Relaxed structures from a DFT study of an adlayer of NH3 on Mo(321)

They can include metastable forms and reference structures, such as a clean host or a free molecule. Learned potentials proposed many of the starting structures, and made any amorphous part.

A slab (H18Mo66N6), relaxed in rev-vdW-DF2 with the first 30 atoms held:
90
Lattice="9.9571 0 0 -1.9914 11.1768 0 0 0 25" pbc="T T F"
Mo 0 0 6
Mo 7.966 1.863 6
Mo 5.974 3.726 6
Mo 3.983 5.588 6
Mo 1.991 7.451 6
Mo 0 9.314 6
Mo 2.987 0.532 6.841
Mo 0.996 2.395 6.841
Mo 8.961 4.258 6.841
Mo 6.97 6.121 6.841
Mo 4.978 7.983 6.841
Mo 2.987 9.846 6.841
Mo 5.974 1.065 7.683
Mo 3.983 2.927 7.683
Mo 1.991 4.79 7.683
Mo 0 6.653 7.683
Mo 7.966 8.516 7.683
Mo 5.974 10.379 7.683
Mo 8.961 1.597 8.525
Mo 6.97 3.46 8.525
Mo 4.978 5.322 8.525
Mo 2.987 7.185 8.525
Mo 0.996 9.048 8.525
Mo -0.996 10.911 8.525
Mo 3.983 0.266 9.366
Mo 1.991 2.129 9.366
Mo 0 3.992 9.366
Mo 7.966 5.854 9.366
Mo 5.974 7.717 9.366
Mo 3.983 9.58 9.366
Mo 6.989 0.793 10.219
Mo 5 2.657 10.214
Mo 3.008 4.523 10.213
Mo 1.018 6.379 10.212
Mo -0.974 8.243 10.214
Mo 6.986 10.107 10.213
Mo 0.032 1.318 11.071
Mo 8.006 3.16 11.054
Mo 6.009 5.042 11.074
Mo 4.029 6.897 11.053
Mo 2.031 8.76 11.063
Mo 0.042 10.622 11.059
Mo 3.03 1.834 11.887
Mo 1.013 3.712 11.893
Mo -0.948 5.547 11.893
Mo 6.993 7.441 11.893
Mo 5.021 9.293 11.9
Mo 3.007 11.167 11.874
Mo 4.002 4.233 12.746
Mo 7.966 0.509 12.775
Mo 5.992 2.364 12.781
Mo 2.016 6.111 12.775
Mo 0.02 7.962 12.755
Mo 7.999 9.839 12.773
Mo 6.984 4.805 13.442
Mo 0.991 1.073 13.465
Mo 2.992 8.542 13.46
Mo 0.976 10.415 13.493
Mo 8.939 2.939 13.57
Mo 4.946 6.689 13.575
Mo 1.943 3.462 14.185
Mo 7.936 7.159 14.191
Mo 4.021 1.531 14.291
Mo 0.108 5.312 14.322
Mo 6.102 9.003 14.309
Mo 3.945 10.876 14.278
H 7.516 2.016 15.722
H 3.626 5.445 15.671
N 4.455 6.06 15.747
N 8.337 2.639 15.783
H 0.918 7.366 15.887
H 7.764 10.311 15.901
H 8.062 3.527 16.222
H 5.242 5.539 16.151
H 9.095 2.206 16.323
N 0.496 6.498 16.259
H 4.237 6.865 16.343
N 6.84 10.016 16.264
N 3.896 2.219 16.497
H 2.557 10.23 16.527
H 3.216 2.992 16.596
N 3.563 10.455 16.559
H 6.347 10.868 16.555
H 4.813 2.567 16.809
H -0.322 6.755 16.822
H 4.057 9.598 16.837
H 1.18 6.023 16.859
H 3.59 1.47 17.13
H 6.993 9.414 17.079
H 3.722 11.175 17.275

A slab (H18Mo66N6), relaxed in rev-vdW-DF2 with the first 30 atoms held:
90
Lattice="9.9571 0 0 -1.9914 11.1768 0 0 0 25" pbc="T T F"
Mo 0 0 6
Mo 7.966 1.863 6
Mo 5.974 3.726 6
Mo 3.983 5.588 6
Mo 1.991 7.451 6
Mo 0 9.314 6
Mo 2.987 0.532 6.841
Mo 0.996 2.395 6.841
Mo 8.961 4.258 6.841
Mo 6.97 6.121 6.841
Mo 4.978 7.983 6.841
Mo 2.987 9.846 6.841
Mo 5.974 1.065 7.683
Mo 3.983 2.927 7.683
Mo 1.991 4.79 7.683
Mo 0 6.653 7.683
Mo 7.966 8.516 7.683
Mo 5.974 10.379 7.683
Mo 8.961 1.597 8.525
Mo 6.97 3.46 8.525
Mo 4.978 5.322 8.525
Mo 2.987 7.185 8.525
Mo 0.996 9.048 8.525
Mo -0.996 10.911 8.525
Mo 3.983 0.266 9.366
Mo 1.991 2.129 9.366
Mo 0 3.992 9.366
Mo 7.966 5.854 9.366
Mo 5.974 7.717 9.366
Mo 3.983 9.58 9.366
Mo 6.99 0.794 10.212
Mo 4.997 2.655 10.213
Mo 3.007 4.519 10.212
Mo 1.015 6.381 10.213
Mo -0.975 8.245 10.212
Mo 6.989 10.106 10.213
Mo 0.038 1.305 11.065
Mo 8.01 3.168 11.065
Mo 6.012 5.031 11.065
Mo 4.027 6.893 11.065
Mo 2.029 8.756 11.065
Mo 0.044 10.619 11.065
Mo 3.016 1.855 11.882
Mo 1.014 3.707 11.886
Mo -0.967 5.581 11.882
Mo 6.989 7.432 11.886
Mo 5.007 9.306 11.882
Mo 3.006 11.158 11.886
Mo 7.983 0.511 12.768
Mo 6 2.36 12.757
Mo 4 4.237 12.769
Mo 2.017 6.086 12.757
Mo 0.017 7.963 12.768
Mo 7.992 9.811 12.757
Mo 1.004 1.075 13.476
Mo 8.933 2.965 13.495
Mo 6.977 4.8 13.476
Mo 4.95 6.691 13.495
Mo 2.995 8.526 13.476
Mo 0.967 10.416 13.495
Mo 4.035 1.59 14.268
Mo 1.978 3.386 14.271
Mo 0.051 5.316 14.268
Mo 7.952 7.111 14.271
Mo 6.026 9.041 14.268
Mo 3.969 10.837 14.271
H 8.738 0.003 15.849
H 4.758 3.728 15.847
H 0.771 7.455 15.848
H 5.922 2.592 16.052
N 4.903 2.738 16.116
H 1.937 6.321 16.052
N 0.918 6.465 16.116
H 7.913 10.046 16.05
N 6.894 10.19 16.116
N 1.581 3.22 16.56
N 7.55 6.941 16.559
N 3.57 10.668 16.559
H 0.567 3.35 16.68
H 6.536 7.069 16.677
H 2.556 10.798 16.679
H 1.793 2.237 16.777
H 7.763 5.957 16.774
H 3.782 9.684 16.775
H 4.601 2.602 17.089
H 0.617 6.328 17.089
H 6.594 10.052 17.089
H 6.059 0.094 17.225
H 2.079 3.826 17.224
H 8.046 7.545 17.226

A slab (H24Mo66N8), relaxed in rev-vdW-DF2 with the first 30 atoms held:
98
Lattice="9.9571 0 0 -1.9914 11.1768 0 0 0 25" pbc="T T F"
Mo 0 0 6
Mo 7.966 1.863 6
Mo 5.974 3.726 6
Mo 3.983 5.588 6
Mo 1.991 7.451 6
Mo 0 9.314 6
Mo 2.987 0.532 6.841
Mo 0.996 2.395 6.841
Mo 8.961 4.258 6.841
Mo 6.97 6.121 6.841
Mo 4.978 7.983 6.841
Mo 2.987 9.846 6.841
Mo 5.974 1.065 7.683
Mo 3.983 2.927 7.683
Mo 1.991 4.79 7.683
Mo 0 6.653 7.683
Mo 7.966 8.516 7.683
Mo 5.974 10.379 7.683
Mo 8.961 1.597 8.525
Mo 6.97 3.46 8.525
Mo 4.978 5.322 8.525
Mo 2.987 7.185 8.525
Mo 0.996 9.048 8.525
Mo -0.996 10.911 8.525
Mo 3.983 0.266 9.366
Mo 1.991 2.129 9.366
Mo 0 3.992 9.366
Mo 7.966 5.854 9.366
Mo 5.974 7.717 9.366
Mo 3.983 9.58 9.366
Mo 6.991 0.795 10.216
Mo 4.997 2.654 10.216
Mo 3.008 4.518 10.213
Mo 1.015 6.383 10.214
Mo -0.972 8.246 10.212
Mo 6.992 10.112 10.21
Mo 0.046 1.311 11.051
Mo 7.999 3.183 11.069
Mo 6.018 5.025 11.054
Mo 4.016 6.906 11.066
Mo 2.035 8.755 11.053
Mo 0.035 10.636 11.069
Mo 3.013 1.848 11.888
Mo 1.033 3.703 11.885
Mo -0.969 5.575 11.887
Mo 7.01 7.414 11.869
Mo 5.004 9.302 11.891
Mo 3.027 11.149 11.892
Mo 7.988 9.825 12.739
Mo 7.993 0.518 12.769
Mo 5.986 2.359 12.768
Mo 4.014 4.236 12.755
Mo 1.999 6.094 12.761
Mo 0.025 7.962 12.761
Mo 4.984 6.663 13.445
Mo 8.987 2.96 13.46
Mo 1.02 10.405 13.457
Mo 0.976 1.094 13.56
Mo 6.953 4.824 13.557
Mo 2.966 8.539 13.569
Mo 5.943 9.015 14.195
Mo 3.988 1.521 14.272
Mo 2.055 3.46 14.274
Mo -0.001 5.262 14.278
Mo 8.009 7.186 14.264
Mo 4.098 10.872 14.318
H 5.512 3.701 15.5
H 3.274 5.357 15.578
H 7.483 11.142 15.559
N 0.317 0.6 15.746
N 6.296 4.333 15.747
H 1.661 7.449 15.713
H -0.825 9.032 15.743
N 2.411 8.152 15.79
H 7.37 1.397 15.872
H -0.023 1.442 16.231
N 2.85 4.614 16.175
H 5.948 5.162 16.247
N -1.373 8.304 16.24
H 2.045 9.003 16.233
H 1.002 0.111 16.335
N 6.752 0.69 16.312
H 6.98 3.822 16.318
H 3.208 7.79 16.328
N 3.556 1.502 16.602
N -0.39 5.221 16.607
H 3.615 4.196 16.718
H 7.788 8.755 16.708
H 3.555 0.493 16.808
H 2.601 1.854 16.757
H -0.305 4.215 16.817
H 2.217 5.065 16.845
H 8.592 5.498 16.782
H 7.331 0.056 16.874
H 6.106 1.18 16.941
H -0.765 7.889 16.957
H 4.163 1.965 17.293
H 0.197 5.736 17.278

A slab (H24Mo66N8), relaxed in rev-vdW-DF2 with the first 30 atoms held:
98
Lattice="9.9571 0 0 -1.9914 11.1768 0 0 0 25" pbc="T T F"
Mo 0 0 6
Mo 7.966 1.863 6
Mo 5.974 3.726 6
Mo 3.983 5.588 6
Mo 1.991 7.451 6
Mo 0 9.314 6
Mo 2.987 0.532 6.841
Mo 0.996 2.395 6.841
Mo 8.961 4.258 6.841
Mo 6.97 6.121 6.841
Mo 4.978 7.983 6.841
Mo 2.987 9.846 6.841
Mo 5.974 1.065 7.683
Mo 3.983 2.927 7.683
Mo 1.991 4.79 7.683
Mo 0 6.653 7.683
Mo 7.966 8.516 7.683
Mo 5.974 10.379 7.683
Mo 8.961 1.597 8.525
Mo 6.97 3.46 8.525
Mo 4.978 5.322 8.525
Mo 2.987 7.185 8.525
Mo 0.996 9.048 8.525
Mo -0.996 10.911 8.525
Mo 3.983 0.266 9.366
Mo 1.991 2.129 9.366
Mo 0 3.992 9.366
Mo 7.966 5.854 9.366
Mo 5.974 7.717 9.366
Mo 3.983 9.58 9.366
Mo 6.992 0.796 10.215
Mo 4.998 2.659 10.212
Mo 3.008 4.517 10.214
Mo 1.016 6.38 10.212
Mo -0.975 8.245 10.21
Mo 6.99 10.109 10.211
Mo 0.044 1.305 11.056
Mo 8.001 3.181 11.07
Mo 6.018 5.03 11.056
Mo 4.019 6.894 11.061
Mo 2.038 8.756 11.061
Mo 0.033 10.636 11.067
Mo 3.012 1.843 11.888
Mo 1.031 3.702 11.884
Mo -0.97 5.573 11.889
Mo 7 7.432 11.874
Mo 5.001 9.297 11.888
Mo 3.018 11.165 11.877
Mo 0.031 7.963 12.744
Mo 7.979 9.822 12.75
Mo 7.991 0.498 12.758
Mo 5.994 2.364 12.758
Mo 4.009 4.224 12.758
Mo 2.002 6.093 12.77
Mo 8.987 2.954 13.457
Mo 4.978 6.674 13.46
Mo 2.961 8.552 13.496
Mo 1.022 10.391 13.464
Mo 0.978 1.085 13.564
Mo 6.952 4.833 13.554
Mo 3.987 1.527 14.274
Mo 2.063 3.464 14.278
Mo 0.007 5.25 14.27
Mo 8.019 7.207 14.26
Mo 5.961 8.958 14.285
Mo 4.031 10.881 14.274
H 9.451 0.001 15.516
H 5.603 3.616 15.533
H -0.901 9.261 15.559
H 7.266 1.494 15.674
N 6.366 4.286 15.747
N 0.265 0.649 15.763
H 2.834 5.575 15.797
H 0.063 8.085 16.148
N -0.928 8.351 16.058
N 6.779 0.761 16.232
H -0.121 1.504 16.188
N 2.775 4.616 16.194
H 7.101 3.814 16.287
H 6.005 5.098 16.263
H 0.904 0.188 16.422
H 3.736 4.349 16.439
N 3.567 1.415 16.594
N -0.301 5.398 16.591
N 5.461 8.771 16.572
H 2.59 1.7 16.738
H 5.528 7.751 16.686
H 4.47 9.024 16.705
H 7.493 0.286 16.796
H 3.632 0.401 16.772
H 8.722 5.763 16.819
H 6.138 1.231 16.88
H -0.258 4.42 16.911
H -1.335 8.484 16.993
H 2.234 4.643 17.066
H 0.383 5.946 17.13
H 4.132 1.906 17.3
H 6.025 9.211 17.312

A slab (H24Mo66N8), relaxed in rev-vdW-DF2 with the first 30 atoms held:
98
Lattice="9.9571 0 0 -1.9914 11.1768 0 0 0 25" pbc="T T F"
Mo 0 0 6
Mo 7.966 1.863 6
Mo 5.974 3.726 6
Mo 3.983 5.588 6
Mo 1.991 7.451 6
Mo 0 9.314 6
Mo 2.987 0.532 6.841
Mo 0.996 2.395 6.841
Mo 8.961 4.258 6.841
Mo 6.97 6.121 6.841
Mo 4.978 7.983 6.841
Mo 2.987 9.846 6.841
Mo 5.974 1.065 7.683
Mo 3.983 2.927 7.683
Mo 1.991 4.79 7.683
Mo 0 6.653 7.683
Mo 7.966 8.516 7.683
Mo 5.974 10.379 7.683
Mo 8.961 1.597 8.525
Mo 6.97 3.46 8.525
Mo 4.978 5.322 8.525
Mo 2.987 7.185 8.525
Mo 0.996 9.048 8.525
Mo -0.996 10.911 8.525
Mo 3.983 0.266 9.366
Mo 1.991 2.129 9.366
Mo 0 3.992 9.366
Mo 7.966 5.854 9.366
Mo 5.974 7.717 9.366
Mo 3.983 9.58 9.366
Mo 6.991 0.793 10.213
Mo 4.998 2.657 10.214
Mo 3.011 4.52 10.212
Mo 1.018 6.387 10.21
Mo -0.975 8.247 10.216
Mo 6.988 10.104 10.216
Mo 0.044 1.3 11.054
Mo 7.999 3.181 11.066
Mo 6.018 5.029 11.053
Mo 4.018 6.91 11.069
Mo 2.038 8.762 11.051
Mo 0.034 10.634 11.069
Mo 3.014 1.849 11.887
Mo 1.037 3.688 11.869
Mo -0.97 5.576 11.891
Mo 7.01 7.424 11.892
Mo 5.005 9.299 11.888
Mo 3.025 11.154 11.885
Mo 2.014 6.099 12.739
Mo 7.997 0.511 12.755
Mo 5.982 2.368 12.761
Mo 4.008 4.236 12.761
Mo 0.027 7.969 12.769
Mo 7.977 9.811 12.768
Mo 8.966 2.938 13.445
Mo 5.003 6.679 13.457
Mo 1.021 10.411 13.46
Mo 0.979 1.098 13.557
Mo 6.948 4.812 13.57
Mo 2.967 8.545 13.56
Mo -0.032 5.29 14.195
Mo 3.982 1.537 14.277
Mo 2.035 3.459 14.263
Mo 8.081 7.147 14.319
Mo 5.979 8.973 14.273
Mo 4.046 10.911 14.274
H 7.505 11.154 15.5
H 7.255 1.633 15.579
H 1.508 7.417 15.558
N 0.322 0.61 15.749
H 5.643 3.727 15.717
H 3.156 5.303 15.746
N 2.309 8.05 15.745
N 6.394 4.43 15.791
H -0.598 8.854 15.868
N 6.829 0.889 16.175
H -0.027 1.44 16.246
N 2.602 4.577 16.242
H 6.028 5.283 16.232
H 1.971 8.892 16.232
H 1.005 0.101 16.322
H 7.191 4.07 16.329
H 2.994 7.559 16.332
N -1.212 8.145 16.311
N 3.587 1.494 16.606
N 5.551 8.956 16.604
H 7.593 0.47 16.72
H 1.805 5.032 16.704
H 3.664 0.487 16.811
H 6.195 1.341 16.842
H 2.614 1.777 16.777
H 5.556 7.946 16.811
H 4.594 9.302 16.762
H -0.629 7.512 16.869
H 8.101 8.633 16.942
H 3.205 4.162 16.964
H 4.176 2.002 17.282
H 6.158 9.422 17.291

A slab (H24Mo66N8), relaxed in rev-vdW-DF2 with the first 30 atoms held:
98
Lattice="9.9571 0 0 -1.9914 11.1768 0 0 0 25" pbc="T T F"
Mo 0 0 6
Mo 7.966 1.863 6
Mo 5.974 3.726 6
Mo 3.983 5.588 6
Mo 1.991 7.451 6
Mo 0 9.314 6
Mo 2.987 0.532 6.841
Mo 0.996 2.395 6.841
Mo 8.961 4.258 6.841
Mo 6.97 6.121 6.841
Mo 4.978 7.983 6.841
Mo 2.987 9.846 6.841
Mo 5.974 1.065 7.683
Mo 3.983 2.927 7.683
Mo 1.991 4.79 7.683
Mo 0 6.653 7.683
Mo 7.966 8.516 7.683
Mo 5.974 10.379 7.683
Mo 8.961 1.597 8.525
Mo 6.97 3.46 8.525
Mo 4.978 5.322 8.525
Mo 2.987 7.185 8.525
Mo 0.996 9.048 8.525
Mo -0.996 10.911 8.525
Mo 3.983 0.266 9.366
Mo 1.991 2.129 9.366
Mo 0 3.992 9.366
Mo 7.966 5.854 9.366
Mo 5.974 7.717 9.366
Mo 3.983 9.58 9.366
Mo 6.994 0.794 10.212
Mo 5.001 2.661 10.21
Mo 3.008 4.521 10.215
Mo 1.014 6.379 10.216
Mo -0.975 8.244 10.213
Mo 6.99 10.108 10.214
Mo 0.044 1.304 11.053
Mo 8.001 3.185 11.069
Mo 6.02 5.036 11.05
Mo 4.017 6.908 11.069
Mo 2.035 8.751 11.054
Mo 0.033 10.632 11.066
Mo 3.013 1.85 11.891
Mo 1.035 3.698 11.892
Mo -0.97 5.573 11.888
Mo 7.007 7.428 11.885
Mo 5.006 9.3 11.886
Mo 3.028 11.139 11.869
Mo 5.997 2.373 12.739
Mo 7.991 0.51 12.761
Mo 4.01 4.244 12.769
Mo 2.003 6.085 12.767
Mo 0.031 7.962 12.755
Mo 7.973 9.82 12.761
Mo 1 10.389 13.445
Mo 8.986 2.954 13.457
Mo 5.004 6.686 13.46
Mo 0.974 1.087 13.569
Mo 6.95 4.82 13.56
Mo 2.97 8.549 13.557
Mo 3.95 1.565 14.194
Mo 2.107 3.422 14.318
Mo 0.004 5.247 14.272
Mo 8.029 7.186 14.274
Mo 5.974 8.988 14.278
Mo 4.027 10.909 14.263
H 1.525 7.428 15.497
H 5.494 3.691 15.561
H -0.716 9.09 15.578
H 9.618 0.007 15.713
N 6.296 4.324 15.746
N 2.308 8.059 15.747
N 0.418 0.704 15.79
H 7.138 1.573 15.751
H 3.384 5.132 15.862
N 6.581 0.849 16.243
H 0.06 1.558 16.235
H 5.959 5.165 16.234
N -1.137 8.344 16.174
H 1.959 8.89 16.244
H 1.212 0.335 16.327
H 6.981 3.832 16.331
N 2.773 4.423 16.309
H 2.988 7.548 16.323
N -0.423 5.233 16.603
N 5.584 8.941 16.608
H 5.783 1.305 16.702
H -0.37 7.928 16.716
H -0.417 4.225 16.814
H 8.579 5.582 16.761
H 5.673 7.936 16.817
H 8.185 8.792 16.844
H 4.607 9.212 16.777
H 3.359 3.792 16.865
H 2.131 4.911 16.943
H 7.179 0.431 16.968
H 0.187 5.703 17.287
H 6.164 9.459 17.283

A slab (H30Mo66N10), relaxed in rev-vdW-DF2 with the first 30 atoms held:
106
Lattice="9.9571 0 0 -1.9914 11.1768 0 0 0 25" pbc="T T F"
Mo 0 0 6
Mo 7.966 1.863 6
Mo 5.974 3.726 6
Mo 3.983 5.588 6
Mo 1.991 7.451 6
Mo 0 9.314 6
Mo 2.987 0.532 6.841
Mo 0.996 2.395 6.841
Mo 8.961 4.258 6.841
Mo 6.97 6.121 6.841
Mo 4.978 7.983 6.841
Mo 2.987 9.846 6.841
Mo 5.974 1.065 7.683
Mo 3.983 2.927 7.683
Mo 1.991 4.79 7.683
Mo 0 6.653 7.683
Mo 7.966 8.516 7.683
Mo 5.974 10.379 7.683
Mo 8.961 1.597 8.525
Mo 6.97 3.46 8.525
Mo 4.978 5.322 8.525
Mo 2.987 7.185 8.525
Mo 0.996 9.048 8.525
Mo -0.996 10.911 8.525
Mo 3.983 0.266 9.366
Mo 1.991 2.129 9.366
Mo 0 3.992 9.366
Mo 7.966 5.854 9.366
Mo 5.974 7.717 9.366
Mo 3.983 9.58 9.366
Mo 6.988 0.797 10.214
Mo 5 2.655 10.211
Mo 3.009 4.521 10.214
Mo 1.013 6.385 10.214
Mo -0.975 8.244 10.211
Mo 6.992 10.11 10.214
Mo 0.047 1.305 11.05
Mo 8.004 3.185 11.065
Mo 6.018 5.028 11.071
Mo 4.03 6.894 11.05
Mo 2.029 8.773 11.065
Mo 0.044 10.616 11.071
Mo 3.007 1.833 11.872
Mo 1.017 3.729 11.9
Mo -0.967 5.582 11.895
Mo 6.99 7.422 11.872
Mo 4.999 9.317 11.9
Mo 3.016 11.17 11.895
Mo 7.981 0.515 12.746
Mo 2.007 6.103 12.746
Mo 5.987 2.357 12.753
Mo 3.997 4.223 12.752
Mo 0.013 7.945 12.753
Mo 7.98 9.811 12.752
Mo 8.97 2.944 13.442
Mo 2.996 8.532 13.442
Mo 0.971 1.116 13.464
Mo 4.954 6.705 13.464
Mo 6.969 4.784 13.558
Mo 0.995 10.372 13.558
Mo 3.999 1.528 14.272
Mo 2.063 3.419 14.255
Mo 7.981 7.116 14.272
Mo 6.046 9.007 14.255
Mo 0.017 5.351 14.362
Mo 4 10.94 14.362
H 5.286 3.923 15.4
H -0.689 9.513 15.401
H 6.597 2.104 15.518
H 0.62 7.692 15.519
N 6.012 4.563 15.788
H 3.147 5.248 15.792
N 0.037 10.152 15.788
H 7.131 10.835 15.793
H 7.971 1.318 15.857
H 1.995 6.907 15.858
N 6.946 1.249 15.987
H 5.54 5.453 16.018
N 0.97 6.837 15.988
H -0.433 11.043 16.018
H 0.029 3.259 16.344
H 8.501 3.945 16.282
N 2.699 4.444 16.276
H 4.012 8.847 16.344
H 2.527 9.535 16.284
N 6.682 10.032 16.276
N -0.461 4.171 16.408
N 3.522 9.76 16.409
N 3.744 1.501 16.609
N 7.726 7.089 16.609
H 6.407 4.156 16.653
H 0.433 9.746 16.654
H 2.768 1.785 16.793
H 6.75 7.374 16.793
H 3.848 0.534 16.938
H 3.426 4.021 16.861
H 1.979 4.814 16.902
H 7.828 6.122 16.937
H 7.408 9.608 16.863
H 5.961 10.403 16.902
H 6.73 1.288 16.997
H 0.754 6.877 16.998
H 4.363 2.076 17.198
H 8.345 7.663 17.198
H -0.327 4.552 17.36
H 3.657 10.139 17.362

A slab (H30Mo66N10), relaxed in rev-vdW-DF2 with the first 30 atoms held:
106
Lattice="9.9571 0 0 -1.9914 11.1768 0 0 0 25" pbc="T T F"
Mo 0 0 6
Mo 7.966 1.863 6
Mo 5.974 3.726 6
Mo 3.983 5.588 6
Mo 1.991 7.451 6
Mo 0 9.314 6
Mo 2.987 0.532 6.841
Mo 0.996 2.395 6.841
Mo 8.961 4.258 6.841
Mo 6.97 6.121 6.841
Mo 4.978 7.983 6.841
Mo 2.987 9.846 6.841
Mo 5.974 1.065 7.683
Mo 3.983 2.927 7.683
Mo 1.991 4.79 7.683
Mo 0 6.653 7.683
Mo 7.966 8.516 7.683
Mo 5.974 10.379 7.683
Mo 8.961 1.597 8.525
Mo 6.97 3.46 8.525
Mo 4.978 5.322 8.525
Mo 2.987 7.185 8.525
Mo 0.996 9.048 8.525
Mo -0.996 10.911 8.525
Mo 3.983 0.266 9.366
Mo 1.991 2.129 9.366
Mo 0 3.992 9.366
Mo 7.966 5.854 9.366
Mo 5.974 7.717 9.366
Mo 3.983 9.58 9.366
Mo 6.987 0.798 10.209
Mo 5 2.655 10.21
Mo 3.007 4.521 10.215
Mo 1.013 6.387 10.216
Mo -0.975 8.242 10.215
Mo 6.994 10.106 10.209
Mo 0.046 1.304 11.052
Mo 8.005 3.186 11.068
Mo 6.018 5.028 11.068
Mo 4.023 6.895 11.057
Mo 2.03 8.775 11.07
Mo 0.042 10.615 11.064
Mo 3.008 1.832 11.868
Mo 1.018 3.729 11.902
Mo -0.964 5.584 11.9
Mo 6.992 7.421 11.877
Mo 5.003 9.298 11.874
Mo 3.025 11.165 11.889
Mo 7.989 0.506 12.739
Mo 5.983 2.375 12.761
Mo 3.999 4.219 12.752
Mo 2.011 6.108 12.757
Mo 0.015 7.947 12.76
Mo 7.978 9.807 12.754
Mo 8.967 2.944 13.447
Mo 4.949 6.704 13.448
Mo 0.967 1.106 13.462
Mo 3.007 8.556 13.491
Mo 6.975 4.785 13.561
Mo 0.988 10.376 13.563
Mo 3.993 1.54 14.254
Mo 2.069 3.405 14.257
Mo 7.967 7.118 14.283
Mo 6.021 9.022 14.278
Mo 4.072 10.893 14.267
Mo 0.026 5.338 14.361
H 5.321 3.926 15.405
H -0.591 9.427 15.466
H 0.597 7.645 15.562
N 0.137 10.114 15.738
H 6.328 1.923 15.775
N 6.065 4.544 15.788
H 3.168 5.189 15.805
H 2.006 6.912 15.837
H 7.805 1.256 15.872
H 7.108 10.836 15.931
N 0.991 6.797 16.003
N 6.81 1.065 16.087
H 5.629 5.433 16.067
H -0.339 10.962 16.078
H 0.071 3.215 16.315
H 8.528 3.859 16.279
N 2.707 4.393 16.288
N 6.676 9.97 16.298
N -0.441 4.115 16.404
H 0.761 9.729 16.462
N 3.812 1.38 16.607
H 6.488 4.101 16.62
N 7.781 7.063 16.622
H 4.498 7.746 16.59
H 4.067 0.408 16.833
H 2.817 1.519 16.838
H 7.395 9.486 16.844
H 3.423 3.924 16.851
H 1.997 4.766 16.926
H 8.009 6.091 16.856
H 5.916 10.218 16.938
H 0.811 6.818 17.02
H 6.825 7.252 16.997
H 6.689 0.946 17.103
H 4.365 1.982 17.232
H 8.448 7.638 17.152
H -0.312 4.467 17.369
N 4.875 7.522 17.532
H 4.343 6.713 17.873
H 4.608 8.306 18.141

A slab (H30Mo66N10), relaxed in rev-vdW-DF2 with the first 30 atoms held:
106
Lattice="9.9571 0 0 -1.9914 11.1768 0 0 0 25" pbc="T T F"
Mo 0 0 6
Mo 7.966 1.863 6
Mo 5.974 3.726 6
Mo 3.983 5.588 6
Mo 1.991 7.451 6
Mo 0 9.314 6
Mo 2.987 0.532 6.841
Mo 0.996 2.395 6.841
Mo 8.961 4.258 6.841
Mo 6.97 6.121 6.841
Mo 4.978 7.983 6.841
Mo 2.987 9.846 6.841
Mo 5.974 1.065 7.683
Mo 3.983 2.927 7.683
Mo 1.991 4.79 7.683
Mo 0 6.653 7.683
Mo 7.966 8.516 7.683
Mo 5.974 10.379 7.683
Mo 8.961 1.597 8.525
Mo 6.97 3.46 8.525
Mo 4.978 5.322 8.525
Mo 2.987 7.185 8.525
Mo 0.996 9.048 8.525
Mo -0.996 10.911 8.525
Mo 3.983 0.266 9.366
Mo 1.991 2.129 9.366
Mo 0 3.992 9.366
Mo 7.966 5.854 9.366
Mo 5.974 7.717 9.366
Mo 3.983 9.58 9.366
Mo 6.991 0.793 10.211
Mo 4.999 2.657 10.21
Mo 3.01 4.519 10.212
Mo 1.017 6.389 10.213
Mo -0.974 8.249 10.211
Mo 6.994 10.107 10.212
Mo 0.049 1.303 11.053
Mo 8.002 3.184 11.063
Mo 6.021 5.03 11.054
Mo 4.017 6.91 11.062
Mo 2.033 8.776 11.066
Mo 0.037 10.628 11.074
Mo 3.014 1.83 11.884
Mo 1.036 3.712 11.879
Mo -0.965 5.579 11.877
Mo 7.002 7.425 11.877
Mo 5.01 9.3 11.896
Mo 3.03 11.158 11.882
Mo 5.989 2.368 12.75
Mo 0.02 7.938 12.747
Mo 7.998 0.507 12.75
Mo 4.012 4.23 12.752
Mo 2.011 6.103 12.751
Mo 7.978 9.804 12.76
Mo 8.972 2.966 13.434
Mo 5.001 6.673 13.441
Mo 0.971 1.113 13.534
Mo 2.997 8.57 13.543
Mo 1.004 10.398 13.549
Mo 6.959 4.815 13.568
Mo 4.004 1.535 14.266
Mo 2.075 3.457 14.259
Mo 0.012 5.271 14.281
Mo 8.027 7.125 14.289
Mo 5.991 8.983 14.281
Mo 4.087 10.933 14.278
H 5.425 3.743 15.432
H 9.443 0.03 15.524
H 0.308 8.651 15.531
H -0.774 9.867 15.539
H 7.187 1.696 15.563
H 3.414 5.113 15.628
H 1.772 7.256 15.634
N 0.234 9.676 15.616
N 2.597 7.877 15.745
N 0.172 0.778 15.76
N 6.194 4.363 15.759
H 9.609 1.639 15.976
H 3.395 7.29 16.016
N 6.817 0.943 16.187
N 2.786 4.541 16.236
H 5.784 5.199 16.2
H 6.769 3.852 16.443
H 2.431 8.575 16.486
H 0.601 9.987 16.53
H 0.72 0.513 16.593
N 3.687 1.464 16.596
N -0.293 4.784 16.605
N 8.124 7.456 16.622
N 5.477 9.07 16.618
H 7.618 0.573 16.713
H 0.158 3.863 16.704
H 8.656 4.626 16.718
H 2.167 5.2 16.721
H 4.565 9.535 16.744
H 2.681 1.604 16.765
H 3.935 0.511 16.902
H 6.185 1.373 16.871
H 5.354 8.089 16.914
H 7.925 8.436 16.863
H 3.374 4.096 16.951
H -0.898 7.254 17
H 7.45 6.876 17.143
H 4.184 2.115 17.221
H 6.122 9.51 17.293
H 0.021 5.366 17.398
